Relaxed structures: P63mc GaN(10-10) on F-43m SiC(111)B

2 cells of GaN(10-10) on 4 of SiC(111)B, with [1-213] along [10-1]; the film is strained by +2.8% and −3.3% in the plane and +0.5% along its normal. The learned potential PET-MAD placed the film on the substrate, for up to three pairs of terminations. DFT then relaxed up to 6 Å on each side of the interface, with the rest of the substrate held and the rest of the film rigid, and the same atoms of each slab alone.

The interface (36 C, 28 Ga, 28 N and 36 Si atoms), relaxed in r2SCAN+rVV10:
128
Lattice="6.1523 0 0 -3.0762 5.3281 0 0 0 53.76" pbc="T T F"
Si 0.001 0.042 6.748
Si -1.5 2.639 6.748
Si 1.499 2.637 6.747
C 1.515 0.898 7.031
C 4.641 0.9 7.034
C 0.001 3.517 7.033
C 3.075 3.548 6.989
Si 1.546 0.883 8.913
Si 4.609 0.883 8.914
Si 0 3.559 8.913
Si 3.076 3.551 8.999
C 3.077 1.772 9.549
C -1.536 4.441 9.549
C 1.535 4.441 9.549
C 0.001 1.776 9.568
Si 0 1.776 11.447
Si 3.076 1.776 11.447
Si -1.538 4.44 11.447
Si 1.538 4.44 11.447
C 0 0 12.075
C 3.076 0 12.075
C -1.538 2.664 12.075
C 1.538 2.664 12.075
Si 0 0 13.959
Si 3.076 0 13.959
Si -1.538 2.664 13.959
Si 1.538 2.664 13.959
C 1.538 0.888 14.587
C 4.614 0.888 14.587
C 0 3.552 14.587
C 3.076 3.552 14.587
Si 1.538 0.888 16.47
Si 4.614 0.888 16.47
Si 0 3.552 16.47
Si 3.076 3.552 16.47
C 0 1.776 17.098
C 3.076 1.776 17.098
C -1.538 4.44 17.098
C 1.538 4.44 17.098
Si 0 1.776 18.982
Si 3.076 1.776 18.982
Si -1.538 4.44 18.982
Si 1.538 4.44 18.982
C 0 0 19.61
C 3.076 0 19.61
C -1.538 2.664 19.61
C 1.538 2.664 19.61
Si 0 0 21.494
Si 3.076 0 21.494
Si -1.538 2.664 21.494
Si 1.538 2.664 21.494
C 1.538 0.888 22.122
C 4.614 0.888 22.122
C 0 3.552 22.122
C 3.076 3.552 22.122
Si 1.543 0.892 24.037
Si 4.597 0.907 23.994
Si -0.009 3.548 24.001
Si 3.084 3.529 23.994
C 1.556 4.451 24.523
C -0.022 1.767 24.634
C -1.558 4.427 24.634
C 3.084 1.782 24.744
Si 1.613 4.485 26.333
Si -0.002 1.736 26.514
Si -1.575 4.461 26.515
Si 3.06 1.768 26.769
C 1.465 2.748 27.06
C 0.035 5.226 27.06
C 3.056 5.319 27.194
C -1.423 2.732 27.343
Si 0.295 3.725 28.145
Ga 2.751 5.144 29.304
Ga 4.159 2.405 29.54
N 2.55 1.476 29.613
N 0.938 4.097 29.657
N -0.549 1.424 30.376
N -2.121 4.146 30.376
Ga 1.188 2.374 30.504
Ga -0.429 5.176 30.504
Ga 4.975 1.086 32.235
Ga 3.424 3.772 32.235
N 3.27 0.11 32.31
N 1.726 2.784 32.31
N 0.193 0.116 33.2
Ga 1.903 1.103 33.225
N -1.357 2.773 33.183
Ga 0.35 3.759 33.219
N 2.498 1.449 35.021
Ga 4.208 2.433 35.033
N 0.96 4.113 35.021
Ga 2.67 5.097 35.033
N -0.577 1.447 35.983
Ga 1.131 2.435 35.971
N -2.115 4.111 35.983
Ga -0.407 5.099 35.971
N 3.267 0.117 37.791
Ga 4.977 1.101 37.803
N 1.729 2.781 37.791
Ga 3.439 3.765 37.803
Ga 1.9 1.103 38.741
Ga 0.362 3.767 38.741
N 0.192 0.115 38.753
N -1.346 2.779 38.753
N 2.498 1.449 40.56
Ga 4.208 2.433 40.573
N 0.96 4.113 40.56
Ga 2.67 5.097 40.573
N -0.577 1.447 41.523
Ga 1.131 2.435 41.511
N -2.115 4.111 41.523
Ga -0.407 5.099 41.511
N 3.275 0.121 43.332
N 1.737 2.785 43.332
Ga 4.988 1.111 43.353
Ga 3.45 3.775 43.353
Ga 1.881 1.092 44.227
Ga 0.342 3.756 44.227
N 0.187 0.115 44.29
N -1.351 2.779 44.29
N 2.517 1.46 46.118
N 0.979 4.125 46.118
Ga 4.222 2.443 46.199
Ga 2.684 5.107 46.199
Ga 0.972 2.344 46.751
Ga -0.566 5.008 46.751
N -0.573 1.449 47.031
N -2.111 4.113 47.031

The strained slab of P63mc GaN(10-10) alone (28 Ga and 28 N atoms), relaxed in r2SCAN+rVV10:
56
Lattice="6.1523 0 0 -3.0762 5.3281 0 0 0 30.72" pbc="T T F"
N 2.496 1.449 6.605
N 0.958 4.113 6.605
Ga 4.045 2.343 6.872
Ga 2.507 5.007 6.872
Ga 1.139 2.442 7.427
Ga -0.399 5.106 7.427
N -0.565 1.458 7.514
N -2.103 4.122 7.514
N 3.256 0.112 9.345
N 1.717 2.776 9.345
Ga 4.95 1.09 9.399
Ga 3.412 3.754 9.399
N 0.189 0.118 10.301
Ga 1.904 1.109 10.276
N -1.349 2.782 10.301
Ga 0.366 3.773 10.276
N 2.488 1.448 12.11
Ga 4.198 2.433 12.122
N 0.95 4.112 12.11
Ga 2.66 5.097 12.122
N -0.587 1.447 13.073
Ga 1.121 2.434 13.061
N -2.125 4.111 13.073
Ga -0.417 5.099 13.061
N 3.257 0.116 14.88
Ga 4.967 1.101 14.892
N 1.719 2.78 14.88
Ga 3.429 3.765 14.892
N 0.182 0.115 15.842
Ga 1.89 1.103 15.83
N -1.356 2.779 15.842
Ga 0.352 3.767 15.83
N 2.488 1.448 17.649
N 0.95 4.112 17.649
Ga 4.198 2.433 17.662
Ga 2.66 5.097 17.662
N -0.587 1.447 18.612
Ga 1.121 2.434 18.6
N -2.125 4.111 18.612
Ga -0.417 5.099 18.6
N 3.265 0.121 20.421
Ga 4.978 1.11 20.442
N 1.727 2.785 20.421
Ga 3.44 3.775 20.442
Ga 1.871 1.092 21.316
Ga 0.333 3.756 21.316
N 0.177 0.115 21.379
N -1.361 2.779 21.379
N 2.508 1.46 23.207
N 0.969 4.124 23.207
Ga 4.212 2.443 23.288
Ga 2.674 5.107 23.288
Ga 0.962 2.344 23.84
Ga -0.576 5.008 23.84
N -0.583 1.449 24.12
N -2.121 4.113 24.12
